Relaxed structures: amorphous Sb5Te69Se26

A learned potential made each cell by melting and quenching, and DFT then relaxed it at 0 K.

A cell of the glass, with its volume free (Sb4Se26Te68), relaxed in r2SCAN+rVV10:
98
Lattice="15.0087 0 0 0 15.0087 0 0 0 15.0087" pbc="T T T"
Te 0.345 3.126 0.058
Te 13.357 7.558 0.194
Se 6.474 6.559 0.286
Se 8.368 0.807 0.885
Te 7.933 9.351 1.028
Te 1.196 0.796 1.258
Se 9.692 11.181 1.444
Te 6.42 13.695 1.38
Te 10.528 6.71 1.484
Te 4.545 3.488 1.637
Te 4.475 11.511 1.754
Te 7.992 5.268 1.886
Se 14.971 6.58 1.892
Te 13.376 3.777 2.017
Se 13.67 10.12 2.088
Te 12.375 1.171 2.331
Se 8 1.982 2.89
Te 3.356 5.704 2.914
Te 3.246 1.508 3.046
Te 6.142 9.617 3.164
Sb 13.914 12.268 3.509
Se 2.117 8.827 3.573
Se 11.131 8.439 3.692
Se 11.436 13.146 3.692
Se 10.832 4.599 3.868
Sb 14.522 8.586 4.135
Sb 9.495 11.415 4.106
Se 3.629 12.476 4.209
Te 0.198 3.753 4.413
Se 7.703 13.452 4.358
Se 1.053 14.615 4.681
Te 9.114 0.611 4.752
Te 7.442 6.934 4.836
Te 14.225 1.352 5.309
Se 4.061 5.167 5.278
Te 3.34 10.207 5.337
Sb 10.251 6.734 5.373
Se 14.39 10.847 5.587
Se 11.206 3.118 5.812
Te 7.13 2.667 6.063
Se 0.564 7.102 6.613
Te 3.901 1.605 6.847
Te 2.211 3.891 6.791
Te 2.16 14.468 7.095
Te 7.207 10.533 7.17
Te 12.757 13.705 7.183
Te 9.261 4.035 7.251
Te 9.875 11.466 7.267
Te 7.302 7.832 7.507
Te 6.378 13.999 7.506
Se 6.157 4.624 7.683
Te 11.803 8.831 7.727
Te 2.634 7.563 8.042
Te 9.115 14.094 8.024
Te 13.285 6.485 8.067
Te 14.77 12.129 8.459
Se 3.967 11.155 8.794
Te 12.228 0.908 8.884
Te 0.511 1.94 8.903
Se 10.954 5.634 9.433
Te 9.107 2.166 9.811
Te 14.655 4.294 10.034
Te 1.992 9.38 10.041
Te 12.661 10.141 10.03
Te 6.506 3.606 10.149
Te 5.774 14.141 10.168
Te 2.68 13.912 10.267
Se 5.461 11.549 10.522
Te 11.879 3.578 10.645
Se 0.066 13.335 10.661
Te 4.125 5.328 10.779
Te 8.543 10.017 10.886
Te 2.426 1.57 11.037
Se 0.007 8.103 11.38
Te 5.526 7.62 11.457
Se 8.759 12.508 11.468
Te 11.811 14.429 11.46
Te 10.896 8.941 11.914
Te 8.802 0.908 12.355
Te 1.192 6.25 12.663
Te 13.398 1.164 12.992
Te 7.707 6.357 12.982
Te 3.075 11.024 12.988
Te 6.7 2.827 13.19
Te 13.044 10.844 13.314
Te 3.976 4.273 13.393
Te 12.837 5.475 13.399
Te 4.523 1.034 13.582
Se 9.035 12.259 13.842
Se 5.724 13.772 13.888
Te 5.676 10.342 14.225
Te 11.442 13.089 14.159
Te 2.3 13.53 14.23
Te 10.23 4.821 14.29
Te 2.905 7.402 14.51
Te 11.001 1.223 14.87
Te 1.475 9.759 14.922
Te 14.836 12.46 14.966

A cell of the glass, with its volume free (Sb6Se26Te70), relaxed in r2SCAN+rVV10:
102
Lattice="15.1322 0 0 0 15.1322 0 0 0 15.1322" pbc="T T T"
Se 14.105 5.812 0.112
Te 9.369 14.921 0.083
Te 5.658 1.274 0.219
Sb 3.536 4.941 0.299
Te 8.565 2.967 0.421
Se 2.214 0.523 0.823
Te 7.34 5.568 0.754
Te 12.256 7.619 1.101
Te 12.044 13.554 1.118
Te 11.548 3.625 1.311
Se 4.063 10.127 1.268
Te 2.847 13.257 1.555
Te 14.952 0.943 1.701
Te 0.959 6.418 1.664
Te 8.163 9.789 1.72
Te 14.167 11.691 1.914
Te 6.846 14.43 2.014
Te 4.948 7.9 2.141
Se 10.654 9.876 2.088
Te 4.457 2.875 2.572
Te 10.84 5.701 3.001
Se 10.047 0.251 3.174
Te 6.166 4.95 3.326
Te 12.127 1.715 3.533
Se 4.591 14.623 3.505
Te 7.993 1.806 3.65
Te 0.607 12.942 3.876
Se 0.57 1.944 3.952
Te 14.951 4.572 3.975
Se 2.053 9.912 4.027
Te 3.046 7.483 4.167
Te 13.888 7.462 4.316
Se 7.662 8.326 4.429
Te 7.846 12.336 4.466
Te 9.738 3.623 5.179
Te 11.393 10.025 5.532
Te 2.612 3.996 5.715
Se 13.867 12.555 5.744
Te 5.063 13.284 5.702
Te 9.83 7.754 5.762
Te 6.099 9.867 5.779
Te 0.454 9.424 5.981
Se 7.707 4.933 6.099
Te 12.628 14.798 6.136
Te 9.376 13.512 6.382
Te 2.657 14.718 6.377
Te 13.407 4.012 6.499
Te 12.856 6.755 6.799
Te 4.918 2.966 6.891
Te 4.669 7.769 7
Se 14.481 1.018 7.232
Se 1.927 5.851 7.378
Te 10.811 11.427 7.849
Se 1.832 10.667 7.942
Te 7.727 1.39 8.43
Sb 0.832 13.006 8.402
Te 3.805 0.934 8.511
Te 8.58 5.17 8.623
Te 0.504 4.108 8.742
Te 8.17 9.202 8.837
Se 4.566 11.9 8.861
Te 10.315 0.929 9.194
Te 11.562 3.413 9.218
Te 6.794 13.102 9.168
Te 13.086 9.991 9.545
Te 5.662 8.2 9.679
Te 13.745 1.598 9.952
Te 6.309 5.089 10.134
Te 10.1 7.532 10.102
Se 14.167 5.581 10.155
Se 2.229 7.693 10.185
Te 2.906 13.322 10.384
Te 13.944 12.435 10.508
Te 2.905 4.136 10.634
Te 6.558 2.199 10.805
Te 8.293 11.507 10.821
Sb 1.027 9.868 11.07
Te 0.747 0.181 11.798
Te 11.558 9.058 11.909
Sb 1.212 6.196 12.061
Se 11.34 13.078 12.36
Te 13.587 3.108 12.492
Te 8.889 14.099 12.484
Sb 3.1 2.244 12.756
Te 9.264 3.591 12.791
Se 2.897 10.708 12.885
Se 7.588 6.714 13.05
Se 14.933 8.548 12.986
Te 5.792 14.389 13.031
Te 11.448 5.222 13.143
Te 6.06 8.687 13.528
Se 5.149 3.729 13.555
Se 3.442 6.971 13.552
Se 12.388 1.312 13.824
Te 14.233 14.523 13.949
Te 7.981 10.733 14.083
Te 10.006 7.583 14.244
Te 11.369 11.546 14.4
Se 5.75 12.215 14.362
Se 1.578 3.485 14.472
Sb 2.042 9.004 14.758
Te 0.888 11.885 14.785

A cell of the glass, with its volume free (Sb4Se26Te68), relaxed in r2SCAN+rVV10:
98
Lattice="15.1025 0 0 0 15.1025 0 0 0 15.1025" pbc="T T T"
Se 9.324 6.61 0.239
Te 14.857 8.812 0.321
Te 11.022 1.037 0.404
Te 2.773 7.123 0.359
Te 14.346 13.729 0.492
Sb 11.787 10.106 0.804
Se 14.291 2.264 0.876
Te 7.348 2.159 1.156
Te 1.808 12.592 1.23
Te 9.308 11.507 1.273
Se 4.635 5.706 1.486
Se 0.465 4.013 1.832
Te 7.415 14.461 1.814
Te 3.246 1.693 1.982
Sb 13.615 5.767 2.194
Te 0.779 10.359 2.505
Se 9.773 3.427 2.648
Se 11.328 8.197 2.567
Te 13.083 12.156 2.651
Te 10.56 13.593 2.696
Se 6.006 10.156 2.807
Te 4.144 11.897 3.172
Te 8.605 5.452 3.567
Se 0.021 7.296 3.645
Te 5.268 2.732 3.714
Te 12.323 1.152 3.834
Te 4.282 6.741 3.802
Te 6.175 13.841 4.348
Sb 9.92 9.485 4.414
Te 2.11 5.314 4.663
Te 13.321 5.329 4.936
Te 1.118 1.447 5.085
Te 6.329 9.35 5.252
Te 12.448 10.416 5.37
Se 2.843 14.705 5.378
Te 13.992 14.781 5.363
Se 3.546 3.185 5.542
Te 11.313 3.269 5.482
Te 2.494 9.566 5.629
Te 8.398 0.278 5.673
Te 7.497 4.065 5.764
Se 10.125 7.48 6.108
Te 0.666 11.537 6.31
Se 11.623 12.579 6.522
Te 5.855 11.752 6.614
Se 6.35 6.044 6.856
Te 9.044 12.051 6.91
Se 6.49 0.922 7.279
Te 14.267 7.394 7.499
Te 13.095 3.007 7.62
Te 2.242 13.432 7.568
Te 3.113 8.175 7.927
Sb 11.556 8.615 7.95
Te 1.425 4.692 8.188
Te 5.416 9.517 8.666
Se 8.985 10.177 8.704
Se 11.177 14.751 8.733
Te 4.039 3.802 8.776
Te 7.787 6.553 9.018
Se 1.163 1.153 9.082
Te 13.592 11.645 9.303
Te 11.257 2.064 9.427
Se 3.44 1.307 9.577
Te 7.355 0.781 9.674
Te 10.726 6.368 9.658
Te 14.925 8.558 9.944
Se 13.198 14.094 9.887
Se 0.454 3.173 10.069
Te 7.226 4.147 10.225
Te 1.288 11.494 10.233
Te 6.809 13.333 10.544
Te 13.418 6.186 10.841
Te 9.568 11.971 10.814
Te 4.226 11.066 10.989
Te 4.403 5.119 11.251
Te 11.942 10.344 11.272
Se 1.898 5.94 11.677
Te 7.221 8.958 11.808
Se 3.172 8.914 11.922
Te 3.99 14.01 12.061
Se 10.664 13.987 12.38
Te 9.6 3.659 12.501
Te 1.244 14.206 12.775
Se 1.749 1.599 13.22
Te 0.234 10.49 13.211
Te 5.126 7.832 13.31
Te 14.425 2.433 13.411
Te 13.014 12.167 13.353
Te 10.503 7.991 13.489
Te 13.006 6.683 13.568
Se 7.735 10.721 13.712
Te 9.003 15.055 14.004
Te 7.742 5.027 14.117
Te 1.381 5.122 14.062
Se 11.434 3.372 14.242
Te 5.261 13.956 14.598
Te 4.826 2.14 14.848
Te 5.482 11.139 14.833

A cell of the glass, with its volume free (Sb6Se26Te70), relaxed in r2SCAN+rVV10:
102
Lattice="15.2853 0 0 0 15.2853 0 0 0 15.2853" pbc="T T T"
Se 11.673 12.139 0.049
Se 4.461 5.128 0.072
Te 15.141 2.861 0.178
Te 13.272 7.144 0.349
Te 5.846 9.68 0.256
Te 11.708 4.887 0.667
Te 2.415 9.526 0.732
Te 4.438 0.556 1.102
Te 10.171 1.14 1.074
Te 15.013 9.985 1.11
Te 0.294 13.294 1.188
Te 7.687 2.268 1.452
Te 5.303 12.104 1.573
Te 9.359 10.748 1.931
Se 8.577 6.902 2.027
Se 13.342 3.536 2.073
Te 1.136 5.211 2.174
Te 3.828 6.11 2.394
Te 6.36 8.147 2.507
Te 0.531 0.539 2.645
Te 13.463 12.564 2.826
Te 7.81 12.796 2.793
Te 12.554 15.198 3.24
Te 7.752 4.941 3.441
Se 10.022 14.915 3.652
Se 3.543 9.663 3.793
Te 13.46 6.524 4.131
Te 3.911 13.663 4.109
Te 1.213 3.441 4.291
Te 11.066 3.631 4.309
Sb 2.174 11.541 4.846
Se 4.885 2.618 4.865
Se 7.201 1.943 4.97
Se 0.16 14.819 5
Se 10.898 6.055 5.103
Te 10.971 9.62 5.335
Te 8.039 10.24 5.385
Te 2.271 7.841 5.56
Se 8.21 5.899 5.752
Te 13.944 8.641 5.756
Te 4.988 6.923 5.987
Te 2.487 15.193 6.047
Se 12.532 2.628 6.095
Sb 14.558 4.45 6.209
Se 12.22 13.375 6.252
Te 6.495 12.684 6.612
Te 10.257 15.044 6.602
Te 4.579 4.319 6.774
Se 3.076 11.053 7.264
Se 1.295 6.131 7.416
Te 7.657 1.764 7.482
Te 11.421 11.29 7.539
Te 0.876 2.48 7.722
Te 7.57 9.069 7.867
Se 5.024 14.396 7.973
Te 10.239 8.002 8.236
Te 8.718 4.221 8.418
Te 12.998 6.541 8.445
Sb 2.668 13.251 8.498
Te 14.466 13.928 8.761
Se 0.309 9.789 9.136
Te 7.755 11.809 9.118
Se 10.766 0.182 9.268
Te 14.204 2.015 9.573
Te 4.524 2.208 9.734
Sb 0.572 7.252 9.664
Te 4.664 6.026 9.813
Se 3.223 8.044 9.985
Te 12.039 13.396 10.004
Te 6.929 14.39 10.217
Te 13.341 10.138 10.374
Te 12.114 4.994 10.601
Te 9.095 6.958 10.618
Te 8.758 2.693 10.766
Te 2.851 4.028 11.019
Te 0.467 15.106 10.97
Te 2.878 11.4 11.055
Se 14.425 4.006 11.198
Te 6.627 10.214 11.371
Se 10.427 10.693 11.577
Te 4.313 0.314 11.858
Se 6.842 3.754 12.064
Te 9.056 14.251 12.052
Sb 11.087 8.304 12.265
Se 1.169 12.838 12.293
Te 11.806 1.359 12.654
Te 5.148 12.054 12.67
Te 2.343 1.914 13.101
Te 14.114 9.936 13.095
Se 14.283 6.587 13.317
Te 2.563 8.515 13.377
Te 13.466 12.585 13.577
Te 8.041 5.376 13.722
Te 1.467 6.018 13.824
Te 5.666 6.794 13.776
Se 9.846 2.365 13.965
Sb 9.517 11.09 14.201
Te 7.648 13.665 14.346
Te 6.372 1.082 14.462
Se 9.663 8.51 14.451
Te 2.773 14.43 14.632
Te 13.489 0.707 14.658

A cell of the glass, with its volume free (Sb4Se26Te68), relaxed in r2SCAN+rVV10:
98
Lattice="15.0671 0 0 0 15.0671 0 0 0 15.0671" pbc="T T T"
Te 14.687 4.465 0.005
Se 2.855 11.185 0.122
Te 9.893 14.696 0.192
Se 1.012 7.754 0.442
Te 1.623 14.814 0.424
Te 8.078 4.43 0.654
Te 4.206 4.998 0.926
Te 13.067 1.683 1.189
Se 11.968 9.15 1.419
Te 4.759 0.993 1.528
Sb 13.257 11.483 1.539
Te 6.255 12.371 1.592
Sb 2.293 9.444 1.941
Te 9.463 2.557 2.163
Se 11.636 14.831 2.166
Se 0.392 3.869 2.366
Se 7.967 6.145 2.528
Te 8.93 11.841 2.567
Te 5.421 6.777 2.692
Se 8.602 9.319 2.679
Se 0.264 10.599 3.043
Te 0.459 0.149 3.06
Te 11.747 5.284 3.142
Se 6.5 15.024 3.272
Te 1.961 5.551 3.496
Se 3.59 2.191 3.565
Te 13.475 7.486 3.707
Se 11.521 11.358 3.933
Te 7.626 2.122 4.183
Te 2.119 13.392 4.227
Te 4.685 10.577 4.567
Te 7.163 8.737 4.831
Se 10.039 14.966 5.071
Te 3.833 0.325 5.319
Te 2.728 8.758 5.413
Te 12.044 13.39 5.437
Te 0.13 6.172 5.51
Se 14.728 1.729 5.553
Te 12 3.998 5.581
Te 5.297 5.007 5.858
Se 7.241 12.47 6.101
Te 11.676 8.309 6.219
Te 9.325 4.079 6.31
Te 8.999 6.858 6.525
Te 13.942 10.18 6.478
Te 1.851 1.981 6.739
Sb 8.152 14.996 6.947
Te 4.835 12.333 7.133
Te 5.789 7.222 7.401
Te 12.676 1.213 7.454
Te 4.809 3.103 7.849
Se 3.429 8.302 7.793
Se 14.984 13.433 7.98
Te 10.359 9.626 8.432
Sb 12.744 11.947 8.377
Te 8.818 12.819 8.518
Se 1.124 4.731 8.554
Te 10.011 1.623 8.849
Te 1.846 11.916 8.764
Te 0.511 9.282 8.854
Te 14.048 6.367 9.128
Se 3.292 0.193 9.255
Te 5.616 14.152 9.348
Te 6.908 2.961 9.64
Te 14.136 0.951 9.802
Te 7.412 9.112 10.016
Te 9.994 5.844 10.092
Te 11.666 8.099 10.376
Te 10.509 14.409 10.382
Se 13.736 10.581 10.476
Se 1.952 4.116 10.638
Se 3.772 10.501 10.847
Te 13.014 3.241 10.946
Te 3.948 5.783 10.905
Te 1.661 8.492 11.538
Se 5.28 8.792 11.455
Se 5.662 4.093 11.715
Te 2.891 0.993 11.766
Te 14.607 6.604 11.844
Te 8.556 10.897 11.758
Te 5.111 12.653 12.357
Te 2.425 13.448 12.376
Te 8.205 14.621 12.378
Te 12.589 12.308 12.529
Te 8.69 2.358 12.556
Te 9.584 5.539 12.774
Te 11.485 2.226 12.992
Te 7.233 6.99 13.293
Te 14.547 10.908 13.919
Se 5.916 14.586 13.891
Te 2.992 6.811 14.195
Te 12.883 8.115 14.236
Te 8.443 9.304 14.167
Te 14.165 0.104 14.26
Te 10.614 12.074 14.709
Se 2.584 1.949 14.753
Te 5.351 10.413 14.937
Se 12.379 5.656 14.979

A cell of the glass, with its volume free (Sb6Se26Te70), relaxed in r2SCAN+rVV10:
102
Lattice="15.2852 0 0 0 15.2852 0 0 0 15.2852" pbc="T T T"
Se 8.935 8.227 0.344
Te 8.312 12.517 0.312
Se 12.4 8.216 0.355
Te 4.847 10.316 0.462
Te 0.506 10.483 0.52
Se 14.534 4.76 0.559
Te 2.255 3.047 0.809
Se 12.004 14.992 0.86
Se 6.299 1.516 1.043
Te 9.55 0.424 1.077
Te 4.499 13.045 1.077
Sb 6.658 7.197 1.343
Sb 10.417 6.429 1.541
Te 12.107 12.523 1.507
Te 12.728 3.265 1.629
Te 2.474 7.274 1.865
Se 0.003 0.04 1.99
Se 8.053 5.08 2.024
Te 2.48 0.738 2.267
Te 14.085 7.836 2.44
Se 9.711 2.339 2.808
Te 4.28 5.392 2.896
Se 5.782 2.278 3.184
Te 0.828 12.566 3.398
Te 14.157 1.821 3.506
Se 6.998 8.445 3.593
Se 12.647 9.3 3.988
Te 5.728 11.653 4.049
Te 7.82 13.539 3.968
Te 2.394 10.339 4.197
Te 8.888 6.673 4.365
Te 1.163 7.411 4.522
Te 7.975 1.961 4.666
Te 0.209 4.735 4.655
Se 11.448 5.267 4.739
Te 9.857 12.017 4.891
Te 5.059 6.536 5.252
Te 13.168 13.705 5.514
Se 3.602 14.759 5.523
Te 2.424 3.218 5.579
Te 0.815 14.271 5.79
Sb 12.08 7.867 6.212
Se 9.484 8.222 6.429
Te 4.749 12.702 6.425
Sb 14.315 11.047 6.578
Te 5.575 1.82 6.811
Te 11.002 3.974 6.874
Te 2.404 10.319 6.984
Te 3.349 5.237 7.16
Se 11.907 10.339 7.248
Te 0.337 8.383 7.39
Se 7.71 5.259 7.529
Te 7.474 14.262 7.501
Te 9.005 11.964 7.612
Te 13.652 2.467 7.731
Te 9.737 0.793 7.833
Te 15.061 4.863 7.966
Te 12.094 14.524 7.962
Te 6.463 9.561 8.174
Te 0.277 0.3 8.52
Te 2.998 1.151 8.511
Te 7.136 3.053 8.733
Se 11.507 5.689 8.686
Se 4.453 8.014 8.755
Se 14.717 12.097 9.076
Sb 9.081 6.549 9.361
Te 4.458 13.264 9.804
Se 2.902 3.014 10.086
Te 1.234 10.636 10.172
Te 5.272 6.225 10.499
Se 13.615 7.903 10.492
Te 6.021 11.049 10.48
Te 12.283 11.039 10.453
Te 14.621 5.547 10.758
Te 8.7 12.934 10.897
Te 2.234 6.179 11.145
Se 8.599 4.69 11.185
Te 13.96 1.71 11.285
Se 2.531 12.469 11.328
Te 11.576 3.155 11.363
Te 9.719 10.249 11.435
Te 11.086 14.291 11.429
Se 5.769 1.251 11.509
Te 11.249 7.551 11.827
Te 6.25 7.875 12.502
Te 10.074 1.243 12.727
Te 4.917 3.35 12.833
Te 13.492 10.914 12.989
Te 14.32 13.671 13.149
Te 8.676 6.363 13.245
Te 6.869 15.114 13.291
Se 1.908 2.213 13.719
Te 0.525 8.661 13.662
Te 2.26 6.393 13.931
Te 6.875 10.784 13.928
Te 4.264 14.127 13.863
Te 14.702 1.373 13.953
Sb 13.066 6.182 14.096
Se 10.838 4.841 14.625
Te 10.81 11.5 14.575
Te 6.827 3.625 14.766
Te 1.23 12.986 14.768
